Relaxed structures: Fm-3m BaF2(110) on P42/nmc ZrO2(100)

2 cells of BaF2(110) on 3 of ZrO2(100), with [001] along [011]; the film is strained by +3.5% and +1.2% in the plane and −1.9% along its normal. The learned potential PET-MAD placed the film on the substrate, for up to three pairs of terminations. DFT then relaxed up to 6 Å on each side of the interface, with the rest of the substrate held and the rest of the film rigid, and the same atoms of each slab alone.

The interface (18 Ba, 36 F, 66 O and 33 Zr atoms), relaxed in r2SCAN+rVV10:
153
Lattice="3.5958 5.2012 0 -7.1917 5.2012 0 0 0 51.2" pbc="T T F"
O -1.799 3.429 6.85
O 1.797 3.429 6.85
O -5.395 6.178 6.795
O -1.799 6.178 6.795
O 1.797 6.178 6.795
O -1.799 8.63 6.85
Zr 0 2.107 7.134
Zr -3.596 7.309 7.134
Zr 0 7.309 7.134
Zr -5.393 4.759 8.4
Zr -1.797 4.759 8.4
Zr 1.799 4.759 8.4
O 0.001 0.749 8.654
O -3.597 3.389 8.687
O -0.001 3.389 8.687
O -3.594 5.95 8.654
O 0.001 5.95 8.654
O -3.597 8.59 8.687
O -5.396 4.185 10.463
O -1.8 4.185 10.463
O 1.796 4.185 10.463
O -1.797 1.598 10.618
Zr 0.003 2.546 10.621
O -5.393 6.799 10.618
O -1.797 6.799 10.618
Zr -3.593 7.747 10.621
Zr 0.003 7.747 10.621
O 0 1.041 12.306
O -3.596 3.642 12.306
O 0 3.642 12.306
Zr -5.394 5.201 12.306
Zr -1.798 5.201 12.306
Zr 1.798 5.201 12.306
O -3.596 6.242 12.306
O 0 6.242 12.306
O -3.596 8.843 12.306
O -1.798 1.56 14.103
Zr -3.596 2.601 14.103
Zr 0 2.601 14.103
O -5.394 4.16 14.103
O -1.798 4.16 14.103
O 1.798 4.16 14.103
O -5.394 6.761 14.103
O -1.798 6.761 14.103
Zr -3.596 7.802 14.103
O 0 1.041 15.901
O -3.596 3.642 15.901
O 0 3.642 15.901
Zr -5.394 5.201 15.901
Zr -1.798 5.201 15.901
Zr 1.798 5.201 15.901
O -3.596 6.242 15.901
O 0 6.242 15.901
O -3.596 8.843 15.901
O -1.798 1.56 17.699
Zr -3.596 2.601 17.699
Zr 0 2.601 17.699
O -5.394 4.16 17.699
O -1.798 4.16 17.699
O 1.798 4.16 17.699
O -5.394 6.761 17.699
O -1.798 6.761 17.699
Zr -3.596 7.802 17.699
O 0 1.041 19.497
O -3.596 3.642 19.497
O 0 3.642 19.497
Zr -5.394 5.201 19.497
Zr -1.798 5.201 19.497
Zr 1.798 5.201 19.497
O -3.596 6.242 19.497
O 0 6.242 19.497
O -3.596 8.843 19.497
O -1.788 1.592 21.183
Zr 0.003 2.558 21.228
O -5.39 6.795 21.233
O -1.809 6.783 21.212
Zr -0.001 7.729 21.174
Zr -3.592 7.769 21.216
O -5.445 4.189 21.321
O -1.766 4.178 21.327
O 1.818 4.179 21.335
O -3.625 3.488 23.019
O 0.024 6.043 23.034
O 0.018 3.492 23.146
O -0.025 0.843 23.154
O -3.598 6.008 23.174
O -3.574 8.649 23.154
Zr 1.829 4.848 23.335
Zr -1.807 4.868 23.331
Zr -5.417 4.855 23.36
Zr 0.034 7.406 24.537
Zr 0.006 2.259 24.772
Zr -3.638 7.361 24.753
O -1.898 3.556 24.889
O -5.433 6.279 24.942
O 1.844 3.596 24.976
O -1.735 6.295 24.973
O 1.763 6.26 24.987
O -1.703 8.776 24.998
F -0.074 2.318 26.844
F -3.74 7.473 26.891
Ba 2.433 4.979 27.316
Ba -1.284 7.825 27.607
F 0.129 5.777 27.871
F -2.646 9.598 28.618
F -3.624 3.89 29.4
Ba -1.026 3.916 29.423
Ba -4.844 6.439 29.447
F -0.391 1.405 29.482
F 1.587 3.736 29.453
F -2.188 6.431 29.508
F -0.207 5.223 31.53
Ba 2.491 5.184 31.544
F -2.03 2.604 31.582
F -5.601 5.163 31.586
F -3.844 7.786 31.563
Ba -1.126 7.803 31.582
F -0.214 1.32 33.703
F -3.81 3.92 33.703
Ba -1.115 3.898 33.702
F 1.578 3.878 33.703
Ba -4.711 6.498 33.702
F -2.018 6.479 33.703
F -2.018 2.578 35.837
F -5.614 5.179 35.837
F -0.214 5.221 35.836
Ba 2.48 5.198 35.836
F -3.81 7.821 35.836
Ba -1.115 7.799 35.836
F -0.214 1.32 37.97
F -3.81 3.92 37.97
Ba -1.115 3.898 37.97
F 1.578 3.878 37.97
Ba -4.711 6.498 37.97
F -2.018 6.479 37.97
F -2.015 2.583 40.126
F -5.611 5.183 40.126
F -0.215 5.219 40.127
Ba 2.479 5.198 40.091
F -3.811 7.82 40.127
Ba -1.116 7.799 40.091
F -0.214 1.311 42.245
F -3.81 3.912 42.245
F 1.58 3.886 42.247
F -2.016 6.487 42.247
Ba -1.115 3.897 42.341
Ba -4.711 6.497 42.341
Ba 2.48 5.196 44.247
Ba -1.116 7.797 44.247
F -2.081 2.455 44.325
F -5.677 5.056 44.325
F -0.15 5.334 44.336
F -3.745 7.935 44.336

The strained slab of Fm-3m BaF2(110) alone (18 Ba and 36 F atoms), relaxed in r2SCAN+rVV10:
54
Lattice="3.5958 5.2012 0 -7.1917 5.2012 0 0 0 30.24" pbc="T T F"
F -2.077 2.42 6.634
F -5.676 5.02 6.63
F -0.146 5.299 6.617
F -3.741 7.897 6.622
Ba 2.486 5.165 6.711
Ba -1.113 7.762 6.71
Ba -1.11 3.863 8.614
Ba -4.706 6.462 8.616
F -0.205 1.281 8.713
F -3.805 3.876 8.715
F 1.586 3.853 8.711
F -2.014 6.448 8.711
F -2.007 2.55 10.836
F -5.603 5.151 10.836
F -0.208 5.188 10.837
F -3.803 7.789 10.836
Ba 2.488 5.164 10.87
Ba -1.108 7.766 10.871
F -0.207 1.286 12.99
F 1.586 3.845 12.991
F -3.803 3.887 12.99
Ba -1.108 3.865 12.99
F -2.01 6.446 12.991
Ba -4.704 6.465 12.99
F -2.01 2.545 15.125
F -5.606 5.146 15.125
F -0.207 5.187 15.124
Ba 2.488 5.165 15.124
F -3.803 7.788 15.124
Ba -1.108 7.766 15.124
F -0.207 1.286 17.258
F 1.586 3.845 17.258
F -3.803 3.887 17.258
Ba -1.108 3.865 17.258
F -2.01 6.446 17.258
Ba -4.704 6.465 17.258
F -2.007 2.55 19.414
F -5.603 5.15 19.414
F -0.208 5.186 19.415
Ba 2.487 5.165 19.379
F -3.803 7.787 19.415
Ba -1.109 7.766 19.379
F -0.206 1.278 21.533
F -3.802 3.879 21.533
F 1.588 3.853 21.535
F -2.008 6.454 21.535
Ba -1.108 3.864 21.629
Ba -4.704 6.464 21.629
Ba 2.488 5.163 23.535
Ba -1.108 7.764 23.535
F -2.073 2.422 23.613
F -5.669 5.023 23.613
F -0.142 5.301 23.624
F -3.738 7.902 23.624
